Relaxed structures from a DFT study of these cases:
- an O vacancy with added N near the interface of amorphous Al2O3 on amorphous InGaZn4O7
- an O vacancy near the interface of amorphous Al2O3 on amorphous InGaZn4O7

They can include metastable forms and reference structures, such as a clean host or a free molecule. Learned potentials proposed many of the starting structures, and made any amorphous part.

A periodic cell (Al52Ga11In11NO154Zn44, charge +1), relaxed in r2SCAN:
273
Lattice="11 0 0 0 11 0 0 0 25.5228" pbc="T T T"
O 2.185 0.328 -0.001
Al 3.627 1.361 0.033
Zn 3.58 4.4 0.042
Zn 0.555 1.336 0.167
O 5.528 3.9 0.16
O 8.564 7.755 0.168
Zn 2.268 6.951 0.345
Al 10.682 4.588 0.354
Zn 10.519 7.906 0.438
Zn 5.092 8.639 0.381
Ga 6.653 0.501 0.504
O 7.008 9.732 0.585
In 7.559 5.818 0.656
O 3.209 8.836 0.784
Zn 8.626 2.308 1.405
O 2.993 5.6 1.439
O 6.008 7.203 1.429
O 3.965 1.879 1.692
O 10.43 1.557 1.812
O 6.88 1.368 2.11
O 7.765 3.977 2.051
O 10.85 4.473 2.147
O 0.873 7.603 2.101
In 7.75 8.446 2.117
In 5.711 3.193 2.253
Zn 4.465 6.513 2.375
Zn 1.356 5.703 2.572
O 8.677 6.59 2.554
Zn 2.377 8.877 2.608
Zn 10.708 10.889 2.743
Ga 3.06 0.95 3.017
O 9.554 9.35 2.951
O 1.678 10.668 3.024
Zn 0.334 2.766 3.155
O 4.875 4.863 3.3
Zn 10.5 7.677 3.53
In 8.95 4.808 3.617
O 3.8 7.9 3.621
O 6.969 9.594 3.647
Zn 6.313 0.613 3.821
O 2.16 2.406 3.798
O 4.397 10.968 3.805
O 5.473 2.494 4.371
O 1.956 5.459 4.441
Zn 5.276 8.954 4.407
In 3.431 3.832 4.638
Ga 8.677 10.02 4.589
O 10.2 3.354 4.7
O 10.318 0.169 4.765
Zn 5.761 5.741 4.796
O 0.952 8.391 4.87
O 9.96 6.317 5.008
Zn 2.625 7.287 5.077
Zn 1.095 10.347 5.061
O 7.699 0.463 5.306
O 7.577 5 5.261
O 6.389 7.387 5.493
Zn 4.291 0.514 5.674
In 0.377 4.822 5.73
O 8.942 8.663 5.82
Zn 9.443 1.588 5.869
Ga 8.161 6.863 5.862
In 6.447 3.233 6.142
O 4.65 4.67 6.059
O 2.447 0.173 6.204
O 5.079 9.756 6.189
O 1.806 3.512 6.608
In 10.786 7.984 6.606
O 3.292 7.712 6.838
Zn 6.677 10.812 6.833
O 5.386 1.439 7.026
Zn 1.481 1.593 6.971
O 8.201 2.462 7.113
Zn 5.374 8.125 7.161
O 0.576 6.159 7.401
Zn 2.841 9.567 7.418
O 10.688 1.425 7.587
O 8.753 6.847 7.693
O 0.827 9.401 7.653
Zn 4.696 5.155 7.935
O 6.241 4.029 8.17
Zn 2.317 6.806 8.214
O 5.71 6.767 8.442
O 6.836 9.665 8.365
Zn 4.217 1.204 8.544
Zn 9.712 2.82 8.526
Ga 1.963 3.773 8.459
Zn 7.005 2.345 8.735
Zn 7.372 5.573 8.704
Zn 0.019 10.818 8.667
O 2.536 2.057 8.879
Zn 10.274 5.695 8.923
O 3.076 5.104 8.989
O 3.916 10.235 9.019
In 8.361 8.466 9.084
O 8.817 4.422 9.312
O 0.4 3.973 9.378
O 9.473 10.11 9.722
O 5.678 1.447 9.896
O 2.362 7.738 9.863
Zn 5.734 10.351 9.864
O 8.516 1.988 10.07
O 10.446 7.126 10.22
O 1.109 10.992 10.316
Zn 5.659 7.013 10.367
O 7.588 7.043 10.384
In 2.701 9.606 10.679
Ga 8.442 0.306 10.814
In 2.176 1.683 11.007
Zn 3.396 5.125 11.044
Ga 8.423 3.651 11.066
Ga 1.076 7.227 11.066
O 6.608 3.963 11.318
Zn 0.362 4.353 11.339
O 7.021 10.251 11.3
Ga 5.412 2.539 11.355
O 3.684 3.208 11.428
Zn 10.69 9.95 11.433
N 4.372 6.647 11.623
Zn 9.016 6.934 11.713
O 3.554 0.181 11.765
O 9.568 4.928 11.826
O 1.132 8.794 12.042
O 0.663 2.609 12.107
O 1.564 5.732 12.077
O 9.617 0.352 12.219
O 9.341 8.633 12.655
Zn 6.738 5.202 12.849
O 4.991 5.93 12.802
O 8.449 2.664 12.876
Zn 7.645 9.521 13.019
O 5.659 1.622 13.052
Ga 10.145 1.92 13.081
Al 4.154 0.538 13.377
O 8.11 6.261 13.678
Zn 10.957 8.581 13.717
Zn 9.739 5.271 13.788
Zn 4.306 3.375 13.985
Al 1.917 6.07 13.985
O 2.908 7.533 13.986
O 3.188 1.76 14.079
Ga 7.114 2.352 14.108
Zn 1.518 2.717 14.128
O 2.679 4.458 14.247
O 0.191 6.687 14.282
O 6.314 8.272 14.263
O 0.175 1.238 14.382
O 10.586 3.735 14.406
O 6.229 4.005 14.385
Zn 4.747 7.004 14.358
O 4.205 10.051 14.374
O 7.173 10.639 14.582
O 1.187 9.655 14.81
Al 2.815 8.996 14.926
Al 7.645 7.315 15.039
Al 5.758 9.775 15.294
Al 0.325 0.014 15.548
O 7.809 1.872 15.762
O 4.38 5.761 15.929
O 9.098 7.806 15.918
Al 8.095 0.159 15.981
O 9.685 10.414 15.957
Al 10.759 3.768 16.134
Al 2.917 4.435 16.132
Al 5.939 4.725 16.089
O 1.825 6.01 16.054
Al 0.19 6.724 16.111
O 4.562 3.287 16.155
O 6.809 6.366 16.241
O 1.494 3.233 16.267
O 5.338 0.189 16.576
O 10.124 5.408 16.631
O 3.203 8.467 16.573
O 6.406 8.943 16.747
O 0.903 0.521 17.049
O 7.429 4.144 17.006
Al 9.761 8.988 17.011
Al 4.829 1.815 17.113
O 0.365 8.227 17.094
O 9.857 2.845 17.265
Al 3.483 6.507 17.405
Al 1.605 1.982 17.544
Al 7.968 2.497 17.541
Al 8.574 5.359 17.582
O 7.741 0.07 17.747
Al 6.43 7.482 17.825
Al 1.955 8.7 17.837
O 3.282 1.543 17.941
O 3.11 4.745 17.908
Al 6.088 10.28 18.02
O 6.155 2.359 18.203
O 5.026 6.55 18.405
O 7.786 6.605 18.58
O 2.439 7.235 18.633
O 9.477 9.455 18.694
O 1.103 2.952 18.927
O 2.236 10.07 18.861
O 8.776 1.927 19.14
Al 10.201 3.081 19.127
O 9.192 4.591 19.13
O 5.965 8.832 19.099
Al 8.946 0.165 19.271
Al 3.344 0.379 19.282
O 5.101 0.164 19.358
Al 2.523 4.2 19.469
Al 5.748 3.107 19.732
O 3.943 3.112 20.098
O 6.459 4.704 20.058
O 1.149 5.307 20.059
Al 5.195 5.943 20.068
Al 10.01 8.521 20.083
Al 8.187 5.636 20.175
O 0.736 8.429 20.158
O 10.683 0.273 20.273
Al 2.026 6.98 20.339
Al 1.192 10.162 20.44
O 9.339 7.011 20.48
O 3.574 5.592 20.628
Al 5.032 8.657 20.592
O 7.754 10.808 20.573
O 2.448 0.452 20.814
Al 6.113 0.363 20.909
O 10.549 3.041 20.959
O 3.302 8.354 20.99
O 5.905 2.091 21.167
O 5.851 7.164 21.19
Al 0.587 4.38 21.424
Al 10.751 1.442 21.688
O 9.535 9.204 21.664
O 5.289 9.995 21.681
Al 4.244 2.649 21.854
O 8.375 5.562 22.041
O 2.2 3.769 22.053
O 1.83 6.645 22.144
Al 9.03 7.309 22.205
Al 8.409 10.49 22.242
O 0.955 10.085 22.378
O 9.237 1.137 22.53
Al 3.291 5.351 22.511
Al 2.353 0.335 22.605
O 3.963 1.164 22.791
O 4.715 4.103 22.813
Al 2.968 8.084 22.759
O 6.834 0.337 22.991
O 1.066 1.628 22.964
O 10.799 4.823 22.968
O 7.629 7.96 23.001
Al 5.973 7.231 23.085
O 4.208 6.846 23.167
Al 8.967 4.585 23.344
O 10.434 7.504 23.295
O 7.558 3.392 23.395
Al 10.617 9.323 23.389
Al 5.066 10.569 23.403
Al 7.898 1.674 23.547
O 3.257 9.857 23.505
Al 0.816 6.364 23.664
Al 1.645 3.284 23.783
O 8.964 9.96 23.912
Al 6.046 4.231 23.991
O 2.285 5.109 24.098
O 5.756 8.876 24.103
O 6.535 5.895 24.209
O 1.929 7.879 24.231
Al 7.702 8.894 24.561
O 3.024 2.752 24.761
Al 2.121 9.577 25.024
O 5.053 0.416 25.092
O 0.398 3.174 25.115
O 9.078 4.739 25.127
O 0.297 9.555 25.108
O 8.021 1.481 25.271
O 0.348 6.153 25.439

A periodic cell (Al52Ga11In11NO154Zn44, charge +4, net moment 1 μB), relaxed in HSE06:
273
Lattice="11 0 0 0 11 0 0 0 25.5228" pbc="T T T"
Zn 3.573 4.275 0.038
O 5.5 3.754 0.116
Zn 0.593 1.282 0.154
Zn 2.42 6.835 0.178
O 8.623 7.753 0.233
Al 10.729 4.532 0.305
Zn 10.589 7.86 0.425
Zn 5.135 8.65 0.4
Ga 6.686 0.471 0.483
O 7.046 9.705 0.598
In 7.64 5.847 0.677
O 3.222 8.751 0.741
Zn 8.663 2.298 1.343
O 3.02 5.556 1.4
O 6.054 7.22 1.453
O 3.968 1.85 1.651
O 10.466 1.54 1.802
O 7.803 3.973 2.017
O 6.917 1.346 2.084
O 10.874 4.437 2.097
O 0.815 7.604 2.131
In 5.774 3.16 2.174
In 7.752 8.461 2.177
Zn 4.466 6.539 2.321
Zn 1.336 5.718 2.462
Zn 2.327 8.86 2.517
O 8.656 6.584 2.611
Zn 10.658 10.895 2.764
Ga 3.075 0.955 2.982
O 1.691 10.678 3.003
Zn 0.361 2.774 3.14
O 9.519 9.361 3.059
O 4.941 4.857 3.166
Zn 10.465 7.678 3.542
In 8.963 4.78 3.601
O 3.789 7.929 3.581
O 6.97 9.65 3.703
O 2.21 2.409 3.815
O 4.415 0.033 3.852
Zn 6.389 0.686 3.855
O 5.565 2.541 4.319
Zn 5.176 9.136 4.282
In 3.492 3.908 4.446
O 1.935 5.453 4.369
Zn 5.923 5.666 4.622
O 10.237 3.394 4.682
Ga 8.677 10.034 4.698
O 10.318 0.202 4.802
O 0.977 8.459 4.888
O 9.947 6.356 5.032
Zn 2.587 7.265 4.983
Zn 1.14 10.423 4.97
O 7.628 4.92 5.283
O 6.528 7.338 5.331
O 7.697 0.465 5.447
Zn 4.247 0.551 5.707
In 0.383 4.875 5.696
Zn 9.439 1.614 5.922
O 4.639 4.767 5.896
Ga 8.242 6.844 5.897
O 9.009 8.713 5.981
In 6.455 3.218 6.125
O 4.973 9.686 6.249
O 2.417 0.139 6.267
In 10.903 8.089 6.609
O 1.7 3.577 6.692
Zn 5.237 7.799 6.686
O 3.227 7.584 6.793
Zn 1.547 1.666 6.926
Zn 6.571 10.792 6.941
O 5.356 1.453 6.977
O 8.285 2.637 7.185
Zn 3.095 9.545 7.345
O 0.489 6.214 7.405
O 10.77 1.386 7.606
Zn 4.481 5.282 7.739
O 8.645 6.855 7.761
O 1.047 9.205 7.963
O 5.773 3.88 8.133
O 5.542 6.812 8.337
Zn 2.157 6.973 8.286
Zn 4.491 2.336 8.471
Ga 1.785 3.857 8.511
O 6.974 9.793 8.513
Zn 9.805 2.766 8.581
Zn 0.211 10.825 8.658
Zn 7.214 2.841 8.848
Zn 10.026 5.74 8.822
O 2.616 2.254 8.982
O 2.947 5.186 8.965
Zn 7.121 5.931 8.983
In 8.603 8.605 9.019
O 4.191 9.703 9.225
Zn 5.74 8.465 9.314
O 0.161 4.077 9.363
O 8.395 4.586 9.407
O 9.577 10.298 9.722
O 5.718 1.864 9.998
O 10.298 7.226 10.13
O 2.445 7.506 10.134
O 8.627 2.209 10.167
Zn 5.432 10.942 10.246
O 7.349 7.498 10.316
O 1.219 0.126 10.381
In 2.629 9.592 10.591
Ga 8.444 0.469 10.694
Zn 3.067 5.332 10.928
In 2.268 1.81 11.138
Ga 0.863 7.303 11.075
Ga 8.288 3.87 11.183
O 6.989 10.598 11.33
O 3.624 3.515 11.432
Zn 0.164 4.424 11.373
O 3.794 0.172 11.542
Ga 5.341 2.888 11.463
O 6.486 4.333 11.521
Zn 10.712 10.171 11.458
Zn 8.761 7.146 11.659
O 4.977 7.714 11.809
O 9.426 5.178 11.867
O 1.09 8.887 11.972
O 0.542 2.676 12.051
O 1.456 5.788 12.07
N 4.747 6.642 12.077
O 9.482 0.45 12.264
O 9.345 8.776 12.537
O 8.345 2.834 12.905
Zn 7.915 9.98 12.94
O 5.555 1.84 13.126
Ga 10.037 2.044 13.082
Zn 6.635 5.457 13.09
Al 4.168 0.589 13.214
O 2.938 1.759 13.534
Zn 10.864 8.656 13.683
Zn 9.57 5.452 13.845
O 7.963 6.556 13.796
O 2.852 7.499 13.926
Al 1.761 6.082 14.039
Zn 1.391 2.807 14.083
Ga 7.045 2.531 14.177
Zn 4.169 3.23 14.19
O 0.056 6.793 14.213
O 10.511 3.877 14.35
O 2.67 4.493 14.289
O 4.147 10.181 14.252
O 0.001 1.383 14.445
O 6.137 4.178 14.43
O 5.862 8.09 14.513
O 1.115 9.791 14.631
O 7.114 10.428 14.606
Al 2.724 9.126 14.696
Zn 4.346 7.155 15.2
Al 7.423 7.479 15.296
Al 5.621 9.703 15.322
Al 0.25 0.072 15.505
O 7.716 1.792 15.718
O 1.545 5.942 15.932
O 9.644 10.38 15.911
Al 8.018 0.072 15.966
O 9.109 7.738 16.008
O 4.706 3.064 16.113
Al 10.667 3.73 16.09
Al 10.939 6.768 16.057
O 1.412 3.177 16.246
Al 2.619 4.531 16.197
Al 5.91 4.616 16.206
O 4.217 5.582 16.255
O 3.255 8.662 16.312
O 6.663 6.294 16.362
O 5.35 0.015 16.621
O 10.024 5.348 16.604
O 6.648 8.821 16.753
O 0.918 0.484 16.988
O 7.427 4.048 17.037
O 0.414 8.241 17.002
Al 9.799 8.999 17.025
Al 4.88 1.668 17.179
O 9.816 2.78 17.241
Al 1.621 1.919 17.549
Al 7.978 2.376 17.559
O 7.767 0.052 17.743
Al 8.593 5.221 17.66
Al 2.074 8.619 17.66
O 3.3 1.442 17.936
Al 6.497 7.351 17.94
O 2.961 4.457 18.013
Al 3.675 6.031 17.951
Al 6.175 10.168 18.051
O 6.189 2.266 18.236
O 5.218 6.281 18.636
O 7.865 6.497 18.643
O 2.556 7.18 18.551
O 9.494 9.39 18.707
O 2.277 9.941 18.783
O 1.088 2.795 18.974
Al 10.22 2.975 19.149
O 5.903 8.695 19.058
Al 3.385 0.232 19.243
O 8.805 1.844 19.154
O 9.248 4.49 19.169
O 5.157 0.067 19.344
Al 9 0.093 19.307
Al 2.489 3.974 19.678
Al 5.834 2.989 19.78
O 1.162 5.253 20.026
O 0.761 8.337 20.114
Al 10.033 8.427 20.086
O 4.023 2.993 20.157
O 6.577 4.549 20.186
Al 8.274 5.532 20.238
O 10.714 0.203 20.253
Al 5.324 5.762 20.329
Al 2.013 6.934 20.304
Al 1.218 10.069 20.387
O 9.422 6.904 20.524
O 3.618 5.488 20.617
Al 5.047 8.536 20.61
O 7.777 10.692 20.556
O 2.494 0.317 20.761
Al 6.149 0.246 20.928
O 10.548 2.996 20.977
O 3.321 8.244 20.952
O 6 1.975 21.198
O 5.919 7.105 21.273
Al 0.522 4.395 21.411
Al 10.778 1.381 21.669
O 9.547 9.119 21.652
O 5.313 9.883 21.673
Al 4.382 2.53 21.888
O 2.154 3.752 21.953
O 8.378 5.521 22.081
O 1.841 6.57 22.109
Al 9.051 7.26 22.234
Al 8.444 10.414 22.241
O 0.984 10 22.332
O 9.255 1.067 22.494
Al 3.281 5.28 22.496
Al 2.386 0.241 22.551
Al 2.982 8.014 22.724
O 4.008 1.055 22.762
O 4.749 4.039 22.791
O 1.119 1.552 22.896
O 6.865 0.244 22.971
O 10.786 4.8 22.97
O 7.668 7.887 23.077
O 4.22 6.775 23.158
Al 5.999 7.189 23.166
O 10.456 7.457 23.308
O 7.578 3.337 23.4
Al 8.971 4.536 23.37
Al 10.661 9.266 23.38
Al 5.093 10.477 23.399
Al 7.918 1.61 23.511
O 3.281 9.78 23.472
Al 0.819 6.311 23.64
Al 1.655 3.2 23.712
O 9.014 9.911 23.902
Al 6.069 4.173 24.007
O 2.3 5.025 24.058
O 5.778 8.824 24.118
O 1.937 7.825 24.174
O 6.535 5.835 24.28
Al 7.766 8.861 24.596
O 3.031 2.662 24.685
Al 2.149 9.521 24.987
O 5.081 0.345 25.082
O 0.413 3.107 25.052
O 9.107 4.714 25.136
O 0.34 9.509 25.082
O 8.047 1.43 25.235
O 0.417 6.099 25.431
O 2.22 0.261 25.513
Al 3.653 1.298 25.514

A periodic cell (Al52Ga11In11NO154Zn44, charge +4, net moment 1 μB), relaxed in HSE06:
273
Lattice="11 0 0 0 11 0 0 0 25.5228" pbc="T T T"
Zn 3.57 4.273 0.036
Zn 0.591 1.282 0.149
O 5.497 3.75 0.115
Zn 2.42 6.833 0.173
O 8.622 7.754 0.231
Al 10.727 4.531 0.302
Zn 10.587 7.858 0.421
Zn 5.134 8.65 0.398
Ga 6.684 0.471 0.483
O 7.046 9.706 0.596
In 7.64 5.847 0.676
O 3.222 8.75 0.736
Zn 8.661 2.299 1.342
O 3.019 5.554 1.396
O 6.051 7.22 1.449
O 3.955 1.854 1.654
O 10.463 1.539 1.798
O 7.8 3.97 2.017
O 6.911 1.345 2.084
O 10.874 4.433 2.094
O 0.811 7.601 2.127
In 5.771 3.158 2.173
In 7.748 8.459 2.174
Zn 4.466 6.536 2.318
Zn 1.335 5.716 2.458
Zn 2.326 8.852 2.509
O 8.649 6.58 2.603
Zn 10.65 10.894 2.757
Ga 3.07 0.948 2.983
O 1.685 10.67 2.988
Zn 0.355 2.773 3.138
O 9.515 9.358 3.057
O 4.939 4.855 3.165
Zn 10.459 7.672 3.536
In 8.957 4.778 3.603
O 3.787 7.925 3.576
O 6.965 9.646 3.701
O 4.41 0.026 3.848
O 2.2 2.393 3.836
Zn 6.38 0.681 3.852
O 5.553 2.537 4.319
Zn 5.172 9.129 4.286
In 3.493 3.899 4.443
O 1.935 5.444 4.364
Zn 5.916 5.668 4.626
O 10.237 3.393 4.683
Ga 8.671 10.03 4.694
O 10.318 0.201 4.8
O 0.97 8.439 4.879
Zn 1.137 10.392 4.944
O 9.934 6.349 5.019
Zn 2.59 7.255 4.98
O 7.62 4.916 5.282
O 6.522 7.339 5.334
O 7.689 0.459 5.446
Zn 4.239 0.55 5.705
In 0.379 4.883 5.691
Zn 9.412 1.602 5.924
O 4.637 4.76 5.895
Ga 8.237 6.842 5.896
O 9.007 8.711 5.977
In 6.444 3.217 6.129
O 2.403 0.137 6.236
O 4.959 9.686 6.251
In 10.902 8.101 6.611
Zn 1.462 1.671 6.746
O 1.693 3.566 6.682
Zn 5.236 7.803 6.699
O 3.225 7.581 6.787
Zn 6.559 10.789 6.945
O 5.347 1.448 6.978
O 8.272 2.631 7.185
Zn 3.08 9.543 7.346
O 0.479 6.219 7.389
O 10.766 1.393 7.594
Zn 4.484 5.276 7.739
O 8.645 6.854 7.755
O 1.054 9.222 7.948
O 5.771 3.873 8.135
O 5.542 6.804 8.339
Zn 2.154 6.947 8.267
Zn 4.489 2.323 8.48
Ga 1.785 3.802 8.51
O 6.969 9.786 8.511
Zn 9.798 2.773 8.575
Zn 0.247 10.851 8.663
Zn 10.028 5.737 8.813
Zn 7.212 2.839 8.856
O 2.931 5.162 8.931
Zn 7.125 5.926 8.983
In 8.607 8.612 9.005
O 2.643 2.256 9.055
O 4.198 9.688 9.235
Zn 5.742 8.45 9.337
O 0.163 4.073 9.355
O 8.405 4.582 9.401
O 9.59 10.304 9.706
O 5.72 1.868 10.011
O 10.298 7.229 10.115
O 2.432 7.475 10.115
O 8.633 2.209 10.168
O 7.363 7.496 10.304
Zn 5.436 10.941 10.255
O 1.24 0.113 10.393
In 2.652 9.569 10.612
Ga 8.454 0.465 10.685
Zn 3.024 5.338 10.883
Ga 0.858 7.298 11.068
In 2.286 1.808 11.168
Ga 8.299 3.875 11.185
O 7.002 10.592 11.325
Zn 0.165 4.421 11.368
Zn 10.726 10.167 11.443
O 3.815 0.163 11.549
Ga 5.351 2.92 11.459
O 3.647 3.579 11.477
O 6.509 4.346 11.52
Zn 8.783 7.146 11.646
O 9.434 5.186 11.866
O 4.641 7.521 11.88
O 0.541 2.675 12.045
O 1.101 8.876 11.969
O 1.452 5.791 12.073
O 9.49 0.44 12.258
N 5.678 7.375 12.346
O 9.361 8.774 12.525
O 8.363 2.838 12.908
Zn 7.933 9.981 12.935
O 5.558 1.861 13.13
Ga 10.044 2.032 13.069
Zn 6.636 5.524 13.065
Al 4.181 0.6 13.215
O 2.931 1.767 13.496
Zn 10.877 8.659 13.678
O 8.005 6.555 13.843
Zn 9.582 5.453 13.853
Al 1.757 6.09 14.047
O 2.827 7.519 13.959
Zn 1.39 2.822 14.084
Zn 4.173 3.262 14.148
Ga 7.05 2.565 14.172
O 0.061 6.808 14.229
O 2.672 4.504 14.296
O 4.151 10.192 14.256
O 0 1.399 14.447
O 10.543 3.899 14.356
O 6.144 4.216 14.408
O 5.841 8.067 14.519
O 1.114 9.814 14.625
O 7.118 10.4 14.606
Al 2.718 9.146 14.704
Zn 4.304 7.159 15.223
Al 7.441 7.474 15.312
Al 5.612 9.706 15.327
Al 0.248 0.087 15.505
O 7.71 1.793 15.709
O 1.547 5.939 15.948
O 9.645 10.39 15.909
Al 8.014 0.074 15.959
O 9.109 7.748 16.043
O 4.71 3.069 16.084
Al 10.678 3.746 16.096
Al 10.944 6.776 16.069
O 1.42 3.177 16.25
Al 2.626 4.528 16.201
Al 5.912 4.625 16.19
O 4.22 5.583 16.269
O 3.264 8.69 16.321
O 6.667 6.297 16.376
O 5.353 0.025 16.617
O 10.027 5.358 16.616
O 6.615 8.815 16.741
O 0.918 0.486 16.991
O 7.43 4.053 17.022
O 0.426 8.256 17.002
Al 9.813 9.017 17.031
Al 4.881 1.681 17.163
O 9.82 2.786 17.234
Al 7.981 2.386 17.547
Al 1.622 1.921 17.551
O 7.766 0.038 17.736
Al 8.586 5.232 17.657
Al 2.081 8.629 17.666
O 3.304 1.448 17.931
Al 6.491 7.353 17.945
O 2.966 4.449 18.02
Al 3.674 6.025 17.964
Al 6.169 10.174 18.049
O 6.188 2.273 18.225
O 5.213 6.292 18.648
O 2.557 7.184 18.55
O 7.859 6.501 18.652
O 9.502 9.396 18.712
O 2.281 9.95 18.788
O 1.087 2.794 18.977
O 8.803 1.843 19.14
Al 10.217 2.977 19.143
O 5.911 8.703 19.061
Al 3.388 0.245 19.245
O 9.24 4.489 19.163
O 5.158 0.072 19.345
Al 8.999 0.095 19.305
Al 2.488 3.971 19.687
Al 5.833 2.987 19.775
O 1.161 5.258 20.022
O 0.764 8.343 20.114
Al 10.036 8.428 20.088
O 4.023 2.987 20.16
O 6.575 4.547 20.185
Al 8.273 5.533 20.237
O 10.714 0.21 20.254
Al 5.324 5.761 20.335
Al 2.01 6.938 20.302
Al 1.218 10.077 20.387
O 9.43 6.902 20.526
O 3.619 5.484 20.618
Al 5.05 8.537 20.609
O 7.779 10.696 20.556
O 2.495 0.325 20.763
Al 6.151 0.246 20.927
O 10.54 3.002 20.974
O 3.323 8.242 20.95
O 6.005 1.975 21.195
O 5.92 7.105 21.276
Al 0.515 4.401 21.406
Al 10.776 1.387 21.667
O 9.547 9.12 21.652
O 5.314 9.884 21.672
Al 4.39 2.527 21.888
O 2.147 3.756 21.946
O 8.373 5.522 22.08
O 1.839 6.572 22.107
Al 9.05 7.26 22.234
Al 8.445 10.417 22.24
O 0.985 10.002 22.332
O 9.255 1.071 22.495
Al 3.278 5.28 22.494
Al 2.387 0.244 22.552
Al 2.983 8.014 22.722
O 4.011 1.055 22.763
O 4.747 4.038 22.791
O 1.118 1.555 22.893
O 6.865 0.244 22.972
O 10.781 4.803 22.967
O 7.668 7.887 23.078
O 4.219 6.774 23.158
Al 5.998 7.189 23.167
O 10.455 7.459 23.308
O 7.575 3.337 23.4
Al 8.967 4.538 23.368
Al 10.661 9.268 23.379
Al 5.092 10.478 23.398
Al 7.917 1.612 23.511
O 3.281 9.78 23.47
Al 0.817 6.311 23.637
Al 1.653 3.201 23.707
O 9.014 9.913 23.901
Al 6.066 4.172 24.007
O 2.298 5.023 24.054
O 5.777 8.825 24.117
O 1.936 7.825 24.172
O 6.532 5.834 24.282
Al 7.766 8.862 24.595
O 3.028 2.662 24.681
O 0.41 3.107 25.047
Al 2.148 9.521 24.983
O 5.078 0.345 25.084
O 9.105 4.713 25.134
O 0.34 9.509 25.081
O 8.045 1.431 25.236
O 0.416 6.097 25.428
O 2.217 0.261 25.507
Al 3.649 1.299 25.514
